Relaxed structures from a DFT study of a free-standing 3.08 nm thick (111) film of Ag (Fm-3m); 13 atomic layers

They can include metastable forms, forms that only their symmetry keeps from distorting, and reference structures, such as a clean host or a free molecule. Many lattices were held, and may come from another functional.

A film (13 Ag atoms), relaxed in PBEsol:
13
Lattice="2.9027 0 0 1.4514 2.5138 0 0 0 43.4" pbc="T T F"
Ag 0.012 0.006 7.886
Ag 2.915 1.682 10.179
Ag 1.462 0.843 12.47
Ag 0.009 0.004 14.77
Ag 2.908 1.68 17.079
Ag 1.453 0.841 19.38
Ag 2.9 0.001 21.686
Ag 2.895 1.675 23.992
Ag 1.44 0.836 26.292
Ag 4.339 2.51 28.601
Ag 2.885 1.671 30.903
Ag 1.432 0.832 33.197
Ag 4.333 2.507 35.488

A film (13 Ag atoms), relaxed in PBEsol:
13
Lattice="2.9027 0 0 1.4514 2.5138 0 0 0 43.4" pbc="T T F"
Ag 0 0 7.849
Ag 2.903 1.676 10.147
Ag 1.451 0.838 12.448
Ag 0 0 14.76
Ag 2.903 1.676 17.08
Ag 1.451 0.838 19.386
Ag 0 0 21.7
Ag 2.903 1.676 24.014
Ag 1.451 0.838 26.32
Ag 0 0 28.64
Ag 2.903 1.676 30.952
Ag 1.451 0.838 33.253
Ag 0 0 35.551

A film (13 Ag atoms), relaxed in r2SCAN:
13
Lattice="2.9027 0 0 1.4514 2.5138 0 0 0 43.4" pbc="T T F"
Ag 0 0 7.558
Ag 2.903 1.676 9.919
Ag 1.451 0.838 12.27
Ag 0 0 14.626
Ag 2.903 1.676 16.988
Ag 1.451 0.838 19.341
Ag 0 0 21.7
Ag 2.903 1.676 24.059
Ag 1.451 0.838 26.412
Ag 0 0 28.774
Ag 2.903 1.676 31.13
Ag 1.451 0.838 33.481
Ag 0 0 35.842
